Relaxed structures from a DFT study of Ru(chd)(CO)3 adsorbed on Ru/Si-terminated CsCl-type RuSi(110) precovered with 12.9 Si per nm²

They can include metastable forms and reference structures, such as a clean host or a free molecule. Learned potentials proposed many of the starting structures, and made any amorphous part.

A slab (Ru56Si78), relaxed in rev-vdW-DF2 with the first 56 atoms held:
134
Lattice="14.3579 0 0 -4.786 11.8446 0 0 0 22.5" pbc="T T F"
Si 3.59 0 6
Si 10.768 0 6
Ru 1.196 0.846 6
Ru 8.375 0.846 6
Si 5.982 1.692 6
Si 13.161 1.692 6
Ru 3.59 2.538 6
Ru 10.768 2.538 6
Si 1.196 3.384 6
Si 8.375 3.384 6
Ru -1.196 4.23 6
Ru 5.982 4.23 6
Si 3.59 5.076 6
Si 10.768 5.076 6
Ru 1.196 5.922 6
Ru 8.375 5.922 6
Si -1.196 6.768 6
Si 5.982 6.768 6
Ru 3.59 7.614 6
Ru 10.768 7.614 6
Si 1.197 8.46 6
Si 8.375 8.46 6
Ru -1.196 9.306 6
Ru 5.982 9.306 6
Si -3.59 10.152 6
Si 3.59 10.152 6
Ru 1.197 10.999 6
Ru 8.375 10.999 6
Si 0 0 8.072
Si 7.179 0 8.072
Ru 4.786 0.846 8.072
Ru 11.965 0.846 8.072
Si 2.393 1.692 8.072
Si 9.572 1.692 8.072
Ru 0 2.538 8.072
Ru 7.179 2.538 8.072
Si 4.786 3.384 8.072
Si 11.965 3.384 8.072
Ru 2.393 4.23 8.072
Ru 9.572 4.23 8.072
Si 0 5.076 8.072
Si 7.179 5.076 8.072
Ru -2.393 5.922 8.072
Ru 4.786 5.922 8.072
Si 2.393 6.768 8.072
Si 9.572 6.768 8.072
Ru 0 7.614 8.072
Ru 7.179 7.614 8.072
Si -2.393 8.46 8.072
Si 4.786 8.46 8.072
Ru 2.393 9.306 8.072
Ru 9.572 9.306 8.072
Si 0 10.152 8.072
Si 7.179 10.152 8.072
Ru -2.393 10.999 8.072
Ru 4.786 10.999 8.072
Ru 1.204 0.837 10.127
Si 13.184 1.677 10.127
Ru 10.779 2.527 10.124
Si 1.218 3.37 10.132
Ru -1.187 4.245 10.11
Ru 5.985 4.219 10.14
Si 3.592 5.061 10.135
Si 10.779 5.071 10.129
Ru 8.373 5.935 10.137
Si 5.963 6.767 10.144
Ru 3.584 7.605 10.111
Ru 10.76 7.616 10.133
Si 8.342 8.445 10.149
Si -3.601 10.146 10.144
Ru 8.387 10.962 10.132
Si 10.78 0 10.185
Ru 8.365 0.871 10.171
Si 5.998 1.71 10.197
Ru 3.606 2.518 10.197
Si 8.378 3.394 10.176
Ru 1.169 5.973 10.225
Si -1.208 6.785 10.172
Si 1.185 8.479 10.168
Ru -1.195 9.295 10.215
Ru 5.968 9.32 10.152
Si 3.601 10.173 10.16
Ru 1.194 11.026 10.151
Si -1.195 11.841 10.214
Ru 0.034 2.564 12.15
Si 11.996 3.323 12.121
Si -0.014 5.046 12.128
Si 2.431 6.811 12.146
Ru 12.059 0.867 12.16
Si 2.421 1.71 12.246
Si 9.546 1.732 12.193
Ru 9.664 4.264 12.171
Si 7.14 5.106 12.159
Ru -2.352 5.935 12.197
Ru 4.74 5.892 12.177
Si 9.594 6.734 12.17
Ru 7.119 7.59 12.22
Si -2.481 8.412 12.217
Si 4.789 8.448 12.195
Ru 2.447 9.288 12.158
Ru 9.539 9.253 12.25
Si 0.072 10.157 12.172
Si 7.2 10.188 12.226
Ru 4.821 11.042 12.247
Si 2.406 11.837 12.248
Si 9.538 11.834 12.213
Ru 7.198 2.643 12.295
Si 4.768 3.349 12.27
Ru 2.414 4.207 12.314
Ru -2.511 11.032 12.255
Ru 4.797 0.764 12.358
Ru -0.104 7.76 12.54
Si 0.836 3.99 14.235
Si 11.342 4.351 14.327
Si -1.003 5.638 14.3
Si 3.124 5.614 14.25
Si 8.739 7.851 14.325
Si 11.917 1.947 14.4
Si 9.255 5.415 14.409
Si 1.844 7.73 14.368
Si -1.317 9.206 14.376
Si -1.034 11.596 14.399
Si 9.943 0.604 14.48
Si -0.066 1.798 14.481
Si 7.788 1.779 14.544
Si 7.276 4.093 14.51
Si 5.489 5.789 14.509
Si -3.734 9.396 14.476
Si 2.612 9.929 14.539
Si 4.963 10.087 14.524
Si -3.395 11.735 14.545
Si 6.366 8.036 14.553
Si 6.093 0.143 14.673
Si -0.203 7.474 15.46

A slab (Ru56Si78), relaxed in rev-vdW-DF2 with the first 56 atoms held:
134
Lattice="14.3579 0 0 -4.786 11.8446 0 0 0 22.5" pbc="T T F"
Si 3.59 0 6
Si 10.768 0 6
Ru 1.196 0.846 6
Ru 8.375 0.846 6
Si 5.982 1.692 6
Si 13.161 1.692 6
Ru 3.59 2.538 6
Ru 10.768 2.538 6
Si 1.196 3.384 6
Si 8.375 3.384 6
Ru -1.196 4.23 6
Ru 5.982 4.23 6
Si 3.59 5.076 6
Si 10.768 5.076 6
Ru 1.196 5.922 6
Ru 8.375 5.922 6
Si -1.196 6.768 6
Si 5.982 6.768 6
Ru 3.59 7.614 6
Ru 10.768 7.614 6
Si 1.197 8.46 6
Si 8.375 8.46 6
Ru -1.196 9.306 6
Ru 5.982 9.306 6
Si -3.59 10.152 6
Si 3.59 10.152 6
Ru 1.197 10.999 6
Ru 8.375 10.999 6
Si 0 0 8.072
Si 7.179 0 8.072
Ru 4.786 0.846 8.072
Ru 11.965 0.846 8.072
Si 2.393 1.692 8.072
Si 9.572 1.692 8.072
Ru 0 2.538 8.072
Ru 7.179 2.538 8.072
Si 4.786 3.384 8.072
Si 11.965 3.384 8.072
Ru 2.393 4.23 8.072
Ru 9.572 4.23 8.072
Si 0 5.076 8.072
Si 7.179 5.076 8.072
Ru -2.393 5.922 8.072
Ru 4.786 5.922 8.072
Si 2.393 6.768 8.072
Si 9.572 6.768 8.072
Ru 0 7.614 8.072
Ru 7.179 7.614 8.072
Si -2.393 8.46 8.072
Si 4.786 8.46 8.072
Ru 2.393 9.306 8.072
Ru 9.572 9.306 8.072
Si 0 10.152 8.072
Si 7.179 10.152 8.072
Ru -2.393 10.999 8.072
Ru 4.786 10.999 8.072
Ru 8.374 0.844 10.123
Si 5.966 1.706 10.12
Ru 3.587 2.523 10.142
Ru 10.762 2.547 10.133
Si 8.355 3.395 10.133
Ru 5.978 4.236 10.136
Si 10.759 5.089 10.134
Ru 1.204 5.894 10.106
Si -1.206 6.784 10.13
Ru 10.764 7.612 10.141
Si 8.369 8.469 10.129
Ru -1.196 9.319 10.135
Ru 5.992 9.303 10.149
Si -3.594 10.148 10.144
Ru 8.363 11.001 10.131
Si -1.228 11.832 10.137
Si 5.987 11.84 10.131
Ru 1.159 0.882 10.213
Si 13.148 1.673 10.185
Si 1.201 3.37 10.162
Ru -1.162 4.175 10.189
Si 3.597 5.074 10.151
Ru 8.363 5.96 10.153
Si 5.996 6.774 10.169
Ru 3.584 7.628 10.184
Si 1.222 8.46 10.152
Si 3.605 10.137 10.19
Ru 1.219 10.959 10.197
Si 7.177 0.02 12.083
Si 9.532 1.701 12.132
Si 11.958 3.413 12.132
Si 0.019 5.097 12.118
Ru 0.045 7.593 12.13
Ru 4.718 0.818 12.221
Ru 11.952 0.854 12.227
Si 2.427 1.746 12.221
Ru 7.121 2.519 12.19
Si 4.761 3.372 12.232
Ru 2.438 4.253 12.223
Ru 9.523 4.269 12.162
Si 7.213 5.107 12.224
Ru -2.38 5.931 12.195
Ru 4.858 5.903 12.226
Si 2.361 6.733 12.165
Si -2.406 8.452 12.225
Si 4.857 8.516 12.206
Ru 9.533 9.341 12.186
Si -0.026 10.131 12.237
Ru -2.402 10.951 12.222
Ru 4.831 11.029 12.241
Si 9.481 11.802 12.209
Si 9.596 6.741 12.298
Ru 7.166 7.667 12.289
Si 7.172 10.189 12.292
Ru 2.501 9.219 12.426
Ru 0.058 2.436 12.526
Si 6.167 0.88 14.202
Si 9.009 2.873 14.222
Si -0.681 6.365 14.223
Si 3.245 11.098 14.22
Si 3.458 0.409 14.309
Si 10.182 0.679 14.343
Si 1.09 0.849 14.345
Si 12.272 2.218 14.255
Si 10.941 4.294 14.264
Si 0.782 4.391 14.338
Si 3.536 7.635 14.321
Si 8.93 7.986 14.327
Si 0.15 8.664 14.329
Si 10.179 10.283 14.341
Si 2.976 5.287 14.425
Si 5.929 7.274 14.351
Si 5.321 4.996 14.519
Si -1.81 9.947 14.465
Si 6.728 3.094 14.58
Si 11.237 6.629 14.572
Si 2.228 9.274 15.28
Si -0.098 2.515 15.446

A slab (Ru56Si78), relaxed in rev-vdW-DF2 with the first 56 atoms held:
134
Lattice="14.3579 0 0 -4.786 11.8446 0 0 0 22.5" pbc="T T F"
Si 3.59 0 6
Si 10.768 0 6
Ru 1.196 0.846 6
Ru 8.375 0.846 6
Si 5.982 1.692 6
Si 13.161 1.692 6
Ru 3.59 2.538 6
Ru 10.768 2.538 6
Si 1.196 3.384 6
Si 8.375 3.384 6
Ru -1.196 4.23 6
Ru 5.982 4.23 6
Si 3.59 5.076 6
Si 10.768 5.076 6
Ru 1.196 5.922 6
Ru 8.375 5.922 6
Si -1.196 6.768 6
Si 5.982 6.768 6
Ru 3.59 7.614 6
Ru 10.768 7.614 6
Si 1.197 8.46 6
Si 8.375 8.46 6
Ru -1.196 9.306 6
Ru 5.982 9.306 6
Si -3.59 10.152 6
Si 3.59 10.152 6
Ru 1.197 10.999 6
Ru 8.375 10.999 6
Si 0 0 8.072
Si 7.179 0 8.072
Ru 4.786 0.846 8.072
Ru 11.965 0.846 8.072
Si 2.393 1.692 8.072
Si 9.572 1.692 8.072
Ru 0 2.538 8.072
Ru 7.179 2.538 8.072
Si 4.786 3.384 8.072
Si 11.965 3.384 8.072
Ru 2.393 4.23 8.072
Ru 9.572 4.23 8.072
Si 0 5.076 8.072
Si 7.179 5.076 8.072
Ru -2.393 5.922 8.072
Ru 4.786 5.922 8.072
Si 2.393 6.768 8.072
Si 9.572 6.768 8.072
Ru 0 7.614 8.072
Ru 7.179 7.614 8.072
Si -2.393 8.46 8.072
Si 4.786 8.46 8.072
Ru 2.393 9.306 8.072
Ru 9.572 9.306 8.072
Si 0 10.152 8.072
Si 7.179 10.152 8.072
Ru -2.393 10.999 8.072
Ru 4.786 10.999 8.072
Ru 8.399 0.816 10.097
Si 5.987 1.708 10.145
Ru 10.785 2.531 10.143
Si 8.399 3.408 10.112
Ru -1.195 4.225 10.133
Si 10.764 5.082 10.134
Ru 1.18 5.936 10.141
Si -1.213 6.782 10.134
Ru 10.778 7.61 10.139
Si 1.16 8.462 10.115
Si 3.588 10.138 10.127
Ru 8.358 11.023 10.13
Si 3.606 0.029 10.205
Ru 1.211 0.842 10.158
Si 13.174 1.674 10.153
Ru 3.602 2.541 10.168
Si 1.201 3.367 10.16
Ru 5.969 4.266 10.193
Si 3.599 5.071 10.166
Ru 8.383 5.937 10.169
Si 5.986 6.763 10.219
Ru 3.609 7.574 10.168
Si 8.372 8.471 10.162
Ru -1.207 9.326 10.16
Ru 5.981 9.292 10.161
Si -3.568 10.18 10.161
Ru 1.194 11.011 10.153
Si 5.983 11.812 10.152
Si 9.596 1.627 12.096
Ru 7.326 2.514 12.119
Si 11.981 3.363 12.132
Si -0.005 5.066 12.129
Si 2.368 6.787 12.116
Ru 9.615 9.366 12.129
Si 7.203 0.027 12.18
Ru -0.017 2.518 12.213
Ru 2.328 4.231 12.227
Si 7.224 5.073 12.211
Ru 11.95 5.909 12.201
Si 9.597 6.765 12.222
Si 4.784 8.428 12.213
Ru 2.342 9.25 12.173
Si -0.019 10.166 12.182
Si 7.228 10.174 12.216
Ru 4.705 10.94 12.222
Ru 11.923 0.8 12.255
Ru 4.934 0.957 12.271
Si 2.424 1.725 12.265
Si 4.68 3.419 12.252
Ru 9.606 4.226 12.285
Ru -0.088 7.622 12.265
Ru 7.199 7.668 12.28
Si -2.444 8.437 12.305
Ru -2.357 11.069 12.275
Si 9.552 11.842 12.256
Ru 4.804 5.893 12.406
Si 6.007 2.405 14.195
Si 8.684 2.604 14.185
Si -0.945 5.997 14.248
Si 1.609 8.027 14.208
Si 2.866 10.398 14.24
Si 11.313 4.549 14.274
Si 2.785 5.868 14.331
Si 10.528 0.916 14.379
Si 12.476 2.293 14.353
Si 0.961 4.286 14.361
Si 6.223 4.747 14.421
Si 10.589 9.013 14.404
Si 5.805 0.115 14.546
Si 8.882 5.02 14.543
Si 8.655 7.544 14.462
Si 6.396 8.368 14.527
Si -1.057 10.835 14.5
Si 0.45 1.953 14.6
Si -0.802 8.372 14.562
Si 5.187 10.484 14.609
Si -3.363 11.421 14.559
Si 4.922 6.532 14.976

A slab (C9H8O3Ru57Si78), relaxed in rev-vdW-DF2 with the first 56 atoms held:
155
Lattice="14.3579 0 0 -4.786 11.8446 0 0 0 27.5" pbc="T T F"
Si 3.59 0 6
Si 10.768 0 6
Ru 1.196 0.846 6
Ru 8.375 0.846 6
Si 5.982 1.692 6
Si 13.161 1.692 6
Ru 3.59 2.538 6
Ru 10.768 2.538 6
Si 1.196 3.384 6
Si 8.375 3.384 6
Ru -1.196 4.23 6
Ru 5.982 4.23 6
Si 3.59 5.076 6
Si 10.768 5.076 6
Ru 1.196 5.922 6
Ru 8.375 5.922 6
Si -1.196 6.768 6
Si 5.982 6.768 6
Ru 3.59 7.614 6
Ru 10.768 7.614 6
Si 1.197 8.46 6
Si 8.375 8.46 6
Ru -1.196 9.306 6
Ru 5.982 9.306 6
Si -3.59 10.152 6
Si 3.59 10.152 6
Ru 1.197 10.999 6
Ru 8.375 10.999 6
Si 0 0 8.072
Si 7.179 0 8.072
Ru 4.786 0.846 8.072
Ru 11.965 0.846 8.072
Si 2.393 1.692 8.072
Si 9.572 1.692 8.072
Ru 0 2.538 8.072
Ru 7.179 2.538 8.072
Si 4.786 3.384 8.072
Si 11.965 3.384 8.072
Ru 2.393 4.23 8.072
Ru 9.572 4.23 8.072
Si 0 5.076 8.072
Si 7.179 5.076 8.072
Ru -2.393 5.922 8.072
Ru 4.786 5.922 8.072
Si 2.393 6.768 8.072
Si 9.572 6.768 8.072
Ru 0 7.614 8.072
Ru 7.179 7.614 8.072
Si -2.393 8.46 8.072
Si 4.786 8.46 8.072
Ru 2.393 9.306 8.072
Ru 9.572 9.306 8.072
Si 0 10.152 8.072
Si 7.179 10.152 8.072
Ru -2.393 10.999 8.072
Ru 4.786 10.999 8.072
Ru 1.203 0.837 10.126
Si 13.183 1.677 10.126
Ru 10.778 2.527 10.123
Si 1.218 3.37 10.133
Ru -1.187 4.245 10.109
Ru 5.984 4.217 10.139
Si 3.59 5.06 10.134
Si 10.778 5.07 10.129
Ru 8.372 5.935 10.138
Si 5.962 6.768 10.142
Ru 3.582 7.606 10.109
Ru 10.759 7.615 10.132
Si -3.601 10.145 10.143
Ru 8.387 10.961 10.133
Si 10.78 0.001 10.186
Ru 8.365 0.871 10.171
Si 5.998 1.71 10.197
Ru 3.605 2.518 10.199
Si 8.378 3.393 10.177
Ru 1.17 5.973 10.224
Si -1.208 6.785 10.172
Si 8.341 8.445 10.152
Si 1.185 8.48 10.17
Ru -1.194 9.294 10.213
Ru 5.968 9.32 10.152
Si 3.601 10.173 10.16
Ru 1.193 11.027 10.152
Si -1.195 11.841 10.213
Ru 0.034 2.564 12.148
Si 11.995 3.324 12.121
Si -0.017 5.051 12.124
Si 2.431 6.811 12.149
Ru 12.059 0.869 12.159
Si 2.422 1.709 12.249
Si 9.547 1.731 12.193
Ru 9.664 4.263 12.172
Si 7.136 5.107 12.152
Ru -2.352 5.934 12.196
Ru 4.738 5.891 12.171
Si 9.593 6.734 12.169
Ru 7.116 7.59 12.222
Si -2.479 8.412 12.215
Si 4.789 8.447 12.194
Ru 2.449 9.288 12.158
Ru 9.538 9.25 12.25
Si 0.073 10.156 12.174
Si 7.201 10.187 12.227
Ru -2.511 11.03 12.249
Ru 4.823 11.042 12.247
Si 9.54 11.834 12.213
Ru 7.198 2.642 12.296
Si 4.767 3.348 12.274
Ru 2.414 4.207 12.32
Si 2.408 11.835 12.25
Ru 4.795 0.763 12.359
Ru -0.101 7.758 12.536
Si 0.811 3.985 14.219
Si 11.35 4.349 14.332
Si -1.004 5.641 14.303
Si 3.139 5.617 14.252
Si 8.745 7.857 14.325
Si 11.908 1.943 14.403
Si 9.277 5.429 14.415
Si 1.848 7.724 14.375
Si -1.309 9.2 14.37
Si -1.033 11.588 14.394
Si 9.937 0.601 14.483
Si -0.078 1.782 14.472
Si 7.79 1.778 14.543
Si 7.309 4.105 14.494
Si 5.514 5.805 14.49
Si -3.726 9.385 14.479
Si 2.615 9.924 14.542
Si 4.964 10.086 14.524
Si -3.397 11.722 14.536
Si 6.379 8.048 14.565
Si 6.095 0.138 14.673
Si -0.198 7.473 15.463
H 2.715 2.702 15.682
H 5.202 3.138 16.007
C 3.245 2.318 16.558
C 4.631 2.558 16.738
H 1.496 1.644 17.629
C 2.59 1.687 17.672
H -1.677 11.45 17.736
O 0.915 5.218 17.938
C 5.167 2.133 17.999
H 0.581 11.842 18.025
C 1.908 4.642 18.071
H 6.188 2.457 18.228
Ru 3.514 3.618 18.307
C 4.633 5.181 18.305
O 5.328 6.104 18.281
C 3.266 0.511 18.353
C 4.772 0.773 18.545
H 2.777 0.315 19.319
H 5.049 0.712 19.608
C 3.386 3.308 20.195
O 3.328 3.042 21.316

A slab (C9H8O3Ru57Si78), relaxed in rev-vdW-DF2 with the first 56 atoms held:
155
Lattice="14.3579 0 0 -4.786 11.8446 0 0 0 27.5" pbc="T T F"
Si 3.59 0 6
Si 10.768 0 6
Ru 1.196 0.846 6
Ru 8.375 0.846 6
Si 5.982 1.692 6
Si 13.161 1.692 6
Ru 3.59 2.538 6
Ru 10.768 2.538 6
Si 1.196 3.384 6
Si 8.375 3.384 6
Ru -1.196 4.23 6
Ru 5.982 4.23 6
Si 3.59 5.076 6
Si 10.768 5.076 6
Ru 1.196 5.922 6
Ru 8.375 5.922 6
Si -1.196 6.768 6
Si 5.982 6.768 6
Ru 3.59 7.614 6
Ru 10.768 7.614 6
Si 1.197 8.46 6
Si 8.375 8.46 6
Ru -1.196 9.306 6
Ru 5.982 9.306 6
Si -3.59 10.152 6
Si 3.59 10.152 6
Ru 1.197 10.999 6
Ru 8.375 10.999 6
Si 0 0 8.072
Si 7.179 0 8.072
Ru 4.786 0.846 8.072
Ru 11.965 0.846 8.072
Si 2.393 1.692 8.072
Si 9.572 1.692 8.072
Ru 0 2.538 8.072
Ru 7.179 2.538 8.072
Si 4.786 3.384 8.072
Si 11.965 3.384 8.072
Ru 2.393 4.23 8.072
Ru 9.572 4.23 8.072
Si 0 5.076 8.072
Si 7.179 5.076 8.072
Ru -2.393 5.922 8.072
Ru 4.786 5.922 8.072
Si 2.393 6.768 8.072
Si 9.572 6.768 8.072
Ru 0 7.614 8.072
Ru 7.179 7.614 8.072
Si -2.393 8.46 8.072
Si 4.786 8.46 8.072
Ru 2.393 9.306 8.072
Ru 9.572 9.306 8.072
Si 0 10.152 8.072
Si 7.179 10.152 8.072
Ru -2.393 10.999 8.072
Ru 4.786 10.999 8.072
Ru 1.203 0.837 10.125
Si 13.184 1.677 10.125
Ru 10.778 2.528 10.124
Si 1.218 3.37 10.133
Ru -1.186 4.245 10.109
Ru 5.985 4.217 10.138
Si 3.589 5.059 10.133
Si 10.778 5.07 10.13
Ru 8.372 5.935 10.139
Si 5.962 6.769 10.141
Ru 3.581 7.607 10.108
Ru 10.76 7.615 10.132
Si -3.601 10.144 10.143
Ru 8.387 10.961 10.133
Si 10.78 0.001 10.186
Ru 8.365 0.871 10.171
Si 5.998 1.71 10.197
Ru 3.605 2.518 10.199
Si 8.378 3.393 10.177
Ru 1.17 5.972 10.226
Si -1.207 6.785 10.172
Si 8.341 8.444 10.154
Si 1.185 8.48 10.17
Ru -1.193 9.293 10.214
Ru 5.968 9.321 10.153
Si 3.601 10.174 10.161
Ru 1.193 11.027 10.152
Si -1.195 11.841 10.213
Ru 0.035 2.563 12.147
Si 11.996 3.324 12.12
Si -0.016 5.049 12.125
Ru 12.061 0.869 12.158
Si 2.422 1.709 12.249
Si 9.547 1.732 12.194
Ru 9.664 4.263 12.172
Si 7.136 5.107 12.151
Ru -2.351 5.933 12.196
Ru 4.738 5.891 12.165
Si 9.594 6.734 12.169
Si 2.431 6.811 12.15
Ru 7.114 7.59 12.224
Si -2.479 8.411 12.216
Si 4.787 8.447 12.193
Ru 9.538 9.249 12.249
Ru 2.449 9.289 12.159
Si 0.072 10.155 12.175
Si 7.2 10.188 12.228
Ru -2.512 11.029 12.248
Ru 4.823 11.045 12.248
Si 9.54 11.833 12.212
Ru 7.196 2.643 12.297
Si 4.768 3.348 12.273
Ru 2.415 4.206 12.323
Si 2.407 11.837 12.251
Ru 4.794 0.763 12.359
Ru -0.1 7.757 12.537
Si 0.813 3.979 14.219
Si 11.354 4.35 14.333
Si -1 5.638 14.304
Si 3.147 5.62 14.252
Si 8.748 7.857 14.324
Si 11.902 1.942 14.402
Si 9.283 5.431 14.415
Si 1.852 7.726 14.375
Si -1.305 9.194 14.373
Si -1.036 11.584 14.395
Si 9.929 0.606 14.487
Si -0.085 1.775 14.467
Si 7.782 1.783 14.548
Si 7.314 4.112 14.494
Si 5.526 5.822 14.476
Si -3.723 9.378 14.48
Si 2.614 9.927 14.543
Si 4.963 10.092 14.525
Si -3.401 11.715 14.535
Si 6.386 8.061 14.57
Si 6.09 0.14 14.674
Si -0.193 7.468 15.467
H 2.564 2.573 15.774
H 5.007 3.271 15.832
C 3.213 2.279 16.603
C 4.575 2.67 16.637
C 2.738 1.628 17.792
H 5.713 0.267 17.942
H 1.656 1.465 17.859
C 5.269 2.363 17.856
H -1.289 11.466 17.858
H 6.265 2.803 17.971
O 0.745 5.015 18.007
C 1.792 4.535 18.108
O 5.056 6.324 18.092
C 4.457 5.338 18.165
Ru 3.501 3.676 18.273
C 3.602 0.56 18.437
C 5.08 0.996 18.485
H 3.227 0.343 19.448
H 5.449 1.012 19.521
C 3.539 3.422 20.172
O 3.586 3.193 21.302

A slab (C9H8O3Ru57Si78), relaxed in rev-vdW-DF2 with the first 56 atoms held:
155
Lattice="14.3579 0 0 -4.786 11.8446 0 0 0 27.5" pbc="T T F"
Si 3.59 0 6
Si 10.768 0 6
Ru 1.196 0.846 6
Ru 8.375 0.846 6
Si 5.982 1.692 6
Si 13.161 1.692 6
Ru 3.59 2.538 6
Ru 10.768 2.538 6
Si 1.196 3.384 6
Si 8.375 3.384 6
Ru -1.196 4.23 6
Ru 5.982 4.23 6
Si 3.59 5.076 6
Si 10.768 5.076 6
Ru 1.196 5.922 6
Ru 8.375 5.922 6
Si -1.196 6.768 6
Si 5.982 6.768 6
Ru 3.59 7.614 6
Ru 10.768 7.614 6
Si 1.197 8.46 6
Si 8.375 8.46 6
Ru -1.196 9.306 6
Ru 5.982 9.306 6
Si -3.59 10.152 6
Si 3.59 10.152 6
Ru 1.197 10.999 6
Ru 8.375 10.999 6
Si 0 0 8.072
Si 7.179 0 8.072
Ru 4.786 0.846 8.072
Ru 11.965 0.846 8.072
Si 2.393 1.692 8.072
Si 9.572 1.692 8.072
Ru 0 2.538 8.072
Ru 7.179 2.538 8.072
Si 4.786 3.384 8.072
Si 11.965 3.384 8.072
Ru 2.393 4.23 8.072
Ru 9.572 4.23 8.072
Si 0 5.076 8.072
Si 7.179 5.076 8.072
Ru -2.393 5.922 8.072
Ru 4.786 5.922 8.072
Si 2.393 6.768 8.072
Si 9.572 6.768 8.072
Ru 0 7.614 8.072
Ru 7.179 7.614 8.072
Si -2.393 8.46 8.072
Si 4.786 8.46 8.072
Ru 2.393 9.306 8.072
Ru 9.572 9.306 8.072
Si 0 10.152 8.072
Si 7.179 10.152 8.072
Ru -2.393 10.999 8.072
Ru 4.786 10.999 8.072
Ru 1.191 0.844 10.138
Ru 8.379 0.846 10.139
Si 5.991 1.708 10.15
Si 13.17 1.694 10.147
Ru 10.77 2.533 10.143
Si 1.213 3.365 10.14
Ru -1.201 4.236 10.132
Ru 5.996 4.207 10.131
Si 3.603 5.058 10.111
Si 10.771 5.081 10.149
Ru 8.366 5.95 10.131
Si 5.976 6.788 10.132
Ru 3.569 7.612 10.138
Ru 1.214 10.98 10.148
Ru 3.606 2.519 10.15
Si 8.37 3.386 10.151
Ru 1.167 5.959 10.203
Si -1.208 6.775 10.224
Ru 10.766 7.626 10.151
Si 1.177 8.458 10.174
Si 8.354 8.474 10.161
Ru -1.188 9.299 10.208
Ru 5.98 9.315 10.157
Si 3.604 10.133 10.151
Si -3.586 10.165 10.172
Ru 8.371 10.995 10.183
Si -1.197 11.843 10.167
Si 5.976 11.838 10.155
Si 7.189 0.014 12.086
Si 0.002 5.034 12.104
Si 7.143 5.091 12.111
Si 9.559 6.808 12.134
Si 14.316 0.002 12.238
Si 2.432 1.712 12.234
Si 9.559 1.741 12.175
Ru 0.017 2.559 12.188
Si 11.958 3.38 12.19
Ru 2.476 4.182 12.226
Ru 9.558 4.253 12.173
Ru 4.819 5.883 12.164
Si 2.437 6.737 12.166
Ru 7.152 7.622 12.249
Si -2.433 8.409 12.193
Si 4.788 8.428 12.179
Si 0.077 10.172 12.195
Ru -2.428 11.078 12.249
Ru 4.796 0.815 12.266
Ru 11.935 0.879 12.261
Ru 7.222 2.567 12.253
Si 4.809 3.335 12.252
Ru 11.912 5.872 12.258
Ru 2.421 9.236 12.284
Ru 9.584 9.296 12.297
Si 7.21 10.186 12.281
Ru 4.78 10.993 12.264
Ru -0.086 7.694 12.46
Si 3.017 10.645 14.143
Si 1.125 4.1 14.228
Si 3.316 5.57 14.23
Si 10.403 0.527 14.288
Si 7.914 4.333 14.333
Si 9.877 5.663 14.331
Si -0.576 5.814 14.329
Si 5.967 5.93 14.321
Si -1.08 9.285 14.323
Si 6.378 0.729 14.378
Si 12.281 2.062 14.438
Si 2.395 7.858 14.352
Si 9.173 8.001 14.436
Si -3.443 9.631 14.433
Si -0.675 11.663 14.392
Si 1.762 0.088 14.546
Si 8.343 2.051 14.516
Si 11.868 4.515 14.528
Si 0.279 1.943 14.564
Si 6.853 8.142 14.642
Si 0.272 7.709 15.312
Si 5.721 10.186 15.273
O 3.611 8.343 15.446
C 3.918 9.718 15.54
H 5.048 7.359 17.394
C 8.881 0.229 17.552
Ru 4.673 10.263 17.574
O 8.549 1.328 17.716
H 2.704 8.146 17.675
C 6.539 10.577 17.73
O 7.663 10.744 17.972
C 4.85 8.086 18.187
C 3.5 8.53 18.313
H 6.789 7.963 19.107
C 3.282 9.645 19.164
H 2.302 10.114 19.253
C 5.734 8.004 19.417
C 4.478 10.164 19.774
H 5.53 7.049 19.936
H 4.386 11.12 20.298
C 5.487 9.195 20.363
H 6.427 9.727 20.571
H 5.108 8.844 21.34
